Relaxed point defects in Sr2HfO4 (P42/ncm)

Each is one defect in a periodic cell, named by the atoms that it adds and removes. Nearby atoms may have rearranged, and its site needn't be the most stable one. Unless it was free, the lattice is the bulk crystal's, which may come from another functional.

Sn in place of one Hf atom (Hf15O64SnSr32), loosely relaxed in r2SCAN:
112
Lattice="11.6418 0 0 0 11.6418 0 0 0 12.5753" pbc="T T T"
Hf 5.825 2.905 0.001
O 7.279 4.361 0.004
Hf 2.915 5.815 0.001
O 4.372 7.268 0.004
O 4.369 4.359 0.322
O 10.192 4.36 0.309
O 4.371 10.182 0.309
O 10.196 10.186 0.303
Sr 0.087 0.077 1.866
Sr 5.909 0.072 1.863
Sr 2.828 2.818 1.86
Sr 8.659 2.819 1.862
Sr 0.082 5.899 1.863
Sr 5.909 5.899 1.86
Sr 2.831 8.647 1.862
Sr 8.66 8.646 1.861
O 2.663 0.237 2.043
O 8.498 0.233 2.047
O 6.078 2.649 2.046
O 0.246 2.654 2.043
O 2.659 6.066 2.046
O 8.493 6.065 2.046
O 0.244 8.488 2.046
O 6.078 8.483 2.045
O 3.157 3.147 4.237
O 8.987 3.153 4.239
O 5.578 5.565 4.235
O 11.401 5.561 4.238
O 3.163 8.976 4.239
O 8.983 8.974 4.235
O 5.574 11.388 4.238
O 11.424 11.41 4.251
Sr 5.743 2.981 4.42
Sr 11.567 2.972 4.423
Sr 2.991 5.734 4.421
Sr 8.823 5.734 4.421
Sr 5.742 8.812 4.42
Sr 11.564 8.811 4.431
Sr 2.983 11.559 4.423
Sr 8.824 11.556 4.431
O 1.456 1.454 5.982
O 7.279 1.452 5.966
O 1.454 7.278 5.966
O 7.277 7.276 5.967
O 4.366 1.446 6.286
O 10.188 1.443 6.29
Hf 2.915 2.905 6.286
Hf 8.738 2.902 6.286
O 1.467 4.366 6.286
O 7.29 4.364 6.279
Hf 0.006 5.814 6.285
Hf 5.826 5.815 6.281
O 4.365 7.269 6.279
O 10.186 7.262 6.285
Hf 2.913 8.727 6.286
Hf 8.737 8.726 6.285
O 1.464 10.188 6.288
O 7.284 10.185 6.284
Sn 0.004 11.636 6.29
Hf 5.825 11.637 6.285
O 4.375 4.354 6.592
O 10.199 4.353 6.605
O 4.374 10.177 6.604
O 10.196 10.175 6.6
Sr 2.831 0.075 8.142
Sr 8.663 0.076 8.146
Sr 0.088 2.817 8.143
Sr 8.654 5.892 8.147
Sr 0.088 8.65 8.146
Sr 5.904 8.642 8.148
Sr 5.905 2.824 8.151
Sr 2.836 5.892 8.15
O 0.233 0.222 8.327
O 6.075 0.246 8.331
O 2.672 2.661 8.335
O 8.48 2.663 8.333
O 0.256 6.065 8.331
O 6.067 6.058 8.329
O 2.672 8.469 8.333
O 8.486 8.476 8.33
O 5.578 3.151 10.529
O 11.399 3.151 10.522
O 3.164 5.568 10.529
O 8.98 5.567 10.525
O 5.578 8.968 10.526
O 11.399 8.973 10.524
O 3.163 11.389 10.521
O 8.984 11.388 10.524
Sr 2.996 2.985 10.71
Sr 8.815 2.986 10.708
Sr 5.744 5.732 10.709
Sr 11.564 5.734 10.705
Sr 2.997 8.804 10.708
Sr 8.816 8.803 10.706
Sr 5.746 11.552 10.705
Sr 11.562 11.55 10.704
O 1.455 1.445 12.256
O 7.28 1.448 12.262
O 1.459 7.27 12.262
O 7.28 7.269 12.258
O 10.189 1.45 12.567
O 4.368 1.451 12.573
Hf 0.004 2.903 12.57
O 1.461 4.357 12.573
Hf 8.736 5.815 12.573
O 10.191 7.271 12.569
Hf 0.004 8.725 12.571
Hf 5.825 8.725 12.574
O 1.46 10.178 12.568
O 7.282 10.18 12.57
Hf 2.913 11.635 12.57
Hf 8.735 11.636 12.571

Sn in place of one Hf atom (Hf15O64SnSr32, charge +2), loosely relaxed in r2SCAN:
112
Lattice="11.6418 0 0 0 11.6418 0 0 0 12.5753" pbc="T T T"
Hf 2.914 0.002 0.004
O 4.362 1.461 0.013
O 1.462 4.363 0.004
Hf 2.914 5.836 0.02
O 10.178 7.283 -0.001
Hf 5.816 8.732 0.001
O 4.365 4.373 0.338
O 10.192 4.366 0.281
O 4.364 10.191 0.322
O 10.212 10.213 0.254
Sr 0.069 0.095 1.828
Sr 5.913 0.083 1.817
Sr 2.823 2.824 1.825
Sr 0.065 5.906 1.833
Sr 5.911 5.909 1.837
Sr 8.668 8.654 1.832
Sr 8.675 2.817 1.86
Sr 2.778 8.71 1.908
O 2.649 0.249 2.044
O 8.488 0.226 2.007
O 0.243 2.67 2.036
O 6.106 2.653 2.04
O 0.2 8.499 2.042
O 8.505 6.041 2.053
O 2.649 6.12 2.066
O 6.066 8.515 2.056
O 3.111 3.085 4.223
O 5.573 5.532 4.201
O 11.392 5.6 4.222
O 8.869 9.006 4.246
O 5.642 11.403 4.218
O 11.326 11.456 4.221
O 9.074 2.95 4.296
Sr 3.018 0.044 4.398
Sr 5.736 2.974 4.399
Sr 11.603 3.038 4.381
Sr 2.982 5.676 4.409
Sr 8.814 5.729 4.423
Sr 5.926 8.827 4.426
Sr 11.604 8.791 4.394
O 2.594 9.25 4.37
Sr 8.704 11.576 4.361
O 1.401 1.429 6.009
O 7.33 1.404 6.03
O 1.441 7.296 6.046
O 7.305 7.258 5.981
O 4.378 7.33 6.076
Sn 11.524 0.092 6.174
O 4.379 1.478 6.24
O 7.261 4.343 6.202
O 1.441 4.36 6.218
Hf 5.825 5.814 6.225
Hf 5.83 0.007 6.255
Hf 2.898 2.912 6.276
Hf 8.728 2.92 6.337
Hf 0 5.843 6.25
O 10.222 7.326 6.29
Hf 2.955 8.699 6.318
Hf 8.748 8.751 6.302
O 7.248 10.172 6.342
O 4.321 4.387 6.543
O 4.355 10.191 6.52
O 10.143 4.413 6.558
O 10.167 10.265 6.608
O 1.388 10.318 6.703
O 10.26 1.504 6.776
O 0.831 10.981 8.003
Sr 3.172 0.142 8.192
Sr 8.508 0.101 8.166
Sr 5.857 2.894 8.163
Sr 0.105 3.149 8.15
Sr 2.862 5.864 8.17
Sr 8.615 5.887 8.151
Sr 0.057 8.533 8.186
Sr 5.905 8.644 8.158
O 5.917 0.247 8.336
O 2.657 2.678 8.323
O 0.252 5.895 8.332
O 5.975 6.057 8.277
O 2.742 8.421 8.323
O 8.486 8.475 8.332
O 8.349 2.785 8.36
O 11.41 3.131 10.507
O 5.531 3.178 10.531
O 3.149 5.584 10.541
O 8.979 5.608 10.517
O 5.571 8.974 10.521
O 11.399 8.959 10.517
O 3.168 11.399 10.539
O 9.055 11.421 10.48
Sr 2.98 3.008 10.736
Sr 8.807 3.009 10.719
Sr 5.727 5.759 10.712
Sr 2.992 8.803 10.718
Sr 8.808 8.796 10.717
Sr 11.563 5.743 10.751
Sr 11.591 11.497 10.77
Sr 5.734 11.56 10.755
O 1.44 1.436 12.25
O 7.277 1.455 12.226
O 1.449 7.28 12.271
O 7.273 7.279 12.287
Hf 8.733 0.007 12.538
O 7.285 10.189 12.521
O 10.199 1.449 12.569
Hf 0.001 2.91 12.564
Hf 5.822 2.921 12.571
O 7.278 4.366 12.552
Hf 8.724 5.819 12.569
O 4.367 7.283 12.572
Hf 11.64 8.721 12.57
O 1.446 10.191 12.564

Sn in place of one Hf atom (Hf15O64SnSr32, charge -2), loosely relaxed in r2SCAN:
112
Lattice="11.6418 0 0 0 11.6418 0 0 0 12.5753" pbc="T T T"
O 10.187 1.461 0.023
Hf 5.833 2.909 0.007
Hf 2.919 5.824 0.009
O 1.473 10.176 0.026
O 7.286 4.37 0.052
O 4.38 7.276 0.054
O 10.19 10.179 0.25
O 4.377 4.366 0.326
O 10.186 4.361 0.321
O 4.371 10.176 0.327
Sr 0.121 0.109 1.762
Sr 2.826 2.816 1.819
Sr 8.661 2.813 1.846
Sr 5.949 5.937 1.831
Sr 2.819 8.649 1.847
Sr 5.899 0.05 1.869
Sr 0.056 5.886 1.869
Sr 8.709 8.699 1.926
O 8.49 0.183 2.041
O 2.718 0.277 2.002
O 6.062 2.612 2.038
O 0.28 2.708 2.004
O 2.618 6.049 2.04
O 8.551 6.143 2.038
O 0.19 8.47 2.036
O 6.153 8.536 2.04
O 11.582 11.55 4.042
O 5.524 5.51 4.125
O 3.07 3.056 4.179
O 9.027 3.175 4.19
O 11.418 5.655 4.246
O 3.172 9.018 4.193
O 5.66 11.412 4.245
Sr 5.699 2.943 4.399
Sr 11.6 2.875 4.411
Sr 2.952 5.689 4.4
Sr 8.868 5.823 4.445
Sr 5.822 8.862 4.443
Sr 11.548 8.869 4.421
O 9.054 9.035 4.41
Sr 8.886 11.534 4.432
Sr 2.873 11.593 4.407
O 7.239 7.254 5.898
O 1.434 1.438 6.045
O 7.309 1.476 5.957
O 1.462 7.324 5.957
O 7.264 4.381 6.141
Hf 5.807 5.797 6.147
O 4.363 7.224 6.134
O 4.346 1.409 6.239
Hf 2.881 2.869 6.232
Hf 8.732 2.948 6.219
O 1.442 4.357 6.232
Hf 2.959 8.721 6.224
Hf 0.003 5.849 6.302
Sn 11.541 11.521 6.345
Hf 5.857 11.632 6.3
O 10.249 1.659 6.35
O 4.347 4.307 6.386
O 10.252 7.371 6.397
O 1.699 10.26 6.376
O 7.411 10.271 6.383
O 10.132 4.486 6.559
O 4.528 10.09 6.553
Hf 8.688 8.681 6.669
Sr 2.834 0.117 8.112
Sr 8.661 0.235 8.131
Sr 0.12 2.827 8.105
Sr 5.82 2.919 8.118
Sr 2.937 5.798 8.119
Sr 0.252 8.651 8.13
O 9.703 9.689 8.079
Sr 8.51 5.627 8.177
Sr 5.627 8.479 8.186
O 6.036 0.358 8.336
O 2.789 2.786 8.316
O 8.406 2.886 8.308
O 5.803 5.795 8.252
O 0.375 6.025 8.336
O 2.906 8.382 8.312
O 0.384 0.385 8.44
O 7.914 7.91 8.405
Sr 8.923 8.909 10.345
O 5.602 3.186 10.537
O 11.373 3.161 10.509
O 8.98 5.489 10.538
O 3.199 5.587 10.54
O 11.549 8.947 10.515
O 5.5 8.972 10.542
O 3.171 11.362 10.51
O 8.952 11.532 10.517
Sr 3.01 3 10.707
Sr 8.8 2.959 10.707
Sr 5.746 5.731 10.692
Sr 11.577 5.733 10.682
Sr 2.967 8.79 10.705
Sr 5.744 11.564 10.683
Sr 11.566 11.557 10.676
O 1.459 1.45 12.231
O 7.257 7.247 12.24
O 7.286 1.467 12.28
O 1.478 7.276 12.276
O 4.373 1.459 12.508
Hf 11.637 2.923 12.546
O 1.469 4.362 12.51
Hf 8.744 5.846 12.548
O 10.228 7.248 12.503
O 7.258 10.218 12.512
Hf 2.934 11.628 12.547
Hf -0.001 8.72 12.555
Hf 5.855 8.734 12.551
Hf 8.73 11.631 12.557

Sn in place of one Hf atom (Hf15O64SnSr32, charge -1, atomic moments summing to 0.9 μB), loosely relaxed in r2SCAN:
112
Lattice="11.6418 0 0 0 11.6418 0 0 0 12.5753" pbc="T T T"
O 7.284 4.356 0.004
Hf 8.736 5.816 0.003
O 4.367 7.272 0.006
Hf 0.002 8.718 -0.001
Hf 5.826 8.725 0.003
O 4.374 4.363 0.325
O 10.191 4.364 0.321
O 4.374 10.18 0.322
O 10.192 10.182 0.309
Sr 0.099 0.088 1.815
Sr 5.896 0.07 1.87
Sr 2.834 2.824 1.865
Sr 8.651 2.819 1.864
Sr 0.083 5.885 1.869
Sr 5.914 5.902 1.857
Sr 2.83 8.641 1.864
Sr 8.663 8.654 1.878
O 2.685 0.245 2.04
O 8.463 0.239 2.042
O 6.075 2.644 2.038
O 0.255 2.675 2.039
O 2.656 6.064 2.038
O 8.49 6.075 2.046
O 0.25 8.452 2.042
O 6.087 8.479 2.046
O 11.339 11.329 4.097
O 3.22 3.209 4.209
O 8.96 3.174 4.23
O 5.583 5.576 4.214
O 11.393 5.561 4.236
O 3.189 8.946 4.23
O 5.574 11.382 4.237
O 8.971 8.957 4.262
Sr 5.759 2.994 4.415
Sr 11.543 2.963 4.432
Sr 3.002 5.751 4.415
Sr 8.816 5.755 4.43
Sr 5.765 8.808 4.43
Sr 11.552 8.833 4.433
Sr 2.973 11.535 4.435
Sr 8.842 11.542 4.434
O 1.515 1.52 5.872
O 7.267 1.464 5.97
O 1.459 7.272 5.969
O 7.261 7.266 5.965
O 4.374 1.449 6.266
O 10.137 1.517 6.345
Hf 2.928 2.918 6.253
Hf 8.717 2.924 6.286
O 1.475 4.379 6.268
O 7.282 4.388 6.256
Hf 0.005 5.817 6.285
Hf 5.827 5.816 6.267
O 4.383 7.254 6.261
O 10.182 7.256 6.296
Hf 2.936 8.705 6.286
Hf 8.721 8.711 6.328
O 1.55 10.146 6.346
O 7.283 10.188 6.299
Sn 0.001 11.63 6.294
Hf 5.827 11.636 6.286
O 4.391 4.364 6.572
O 10.186 4.376 6.598
O 4.403 10.159 6.597
O 10.124 10.099 6.769
Sr 2.826 0.091 8.138
Sr 8.663 0.11 8.136
Sr 0.101 2.81 8.137
Sr 5.874 2.839 8.142
Sr 2.854 5.863 8.141
Sr 8.632 5.863 8.148
Sr 0.123 8.649 8.138
Sr 5.874 8.616 8.149
O 6.067 0.264 8.333
O 2.705 2.698 8.317
O 8.42 2.737 8.345
O 6.041 6.028 8.332
O 0.274 6.058 8.332
O 2.742 8.412 8.345
O 0.33 0.315 8.449
O 8.396 8.389 8.361
O 5.569 3.162 10.529
O 11.386 3.179 10.525
O 3.174 5.557 10.529
O 8.976 5.569 10.532
O 5.581 8.966 10.532
O 11.398 8.954 10.524
O 3.188 11.374 10.527
O 8.964 11.385 10.524
Sr 2.994 2.98 10.701
Sr 8.808 2.997 10.707
Sr 5.743 5.733 10.709
Sr 11.557 5.745 10.696
Sr 3.01 8.794 10.706
Sr 8.81 8.796 10.694
Sr 5.753 11.547 10.696
Sr 11.55 11.542 10.731
O 7.274 1.446 12.246
O 1.457 7.264 12.246
O 1.455 1.444 12.25
O 7.274 7.263 12.258
O 4.365 1.455 12.565
O 10.18 1.457 12.572
Hf 0.002 2.91 12.564
Hf 5.824 2.904 12.572
O 1.466 4.354 12.561
Hf 2.914 5.814 12.571
O 10.185 7.272 12.572
O 1.467 10.169 12.571
O 7.283 10.174 12.568
Hf 2.92 11.633 12.565
Hf 8.728 11.634 12.574
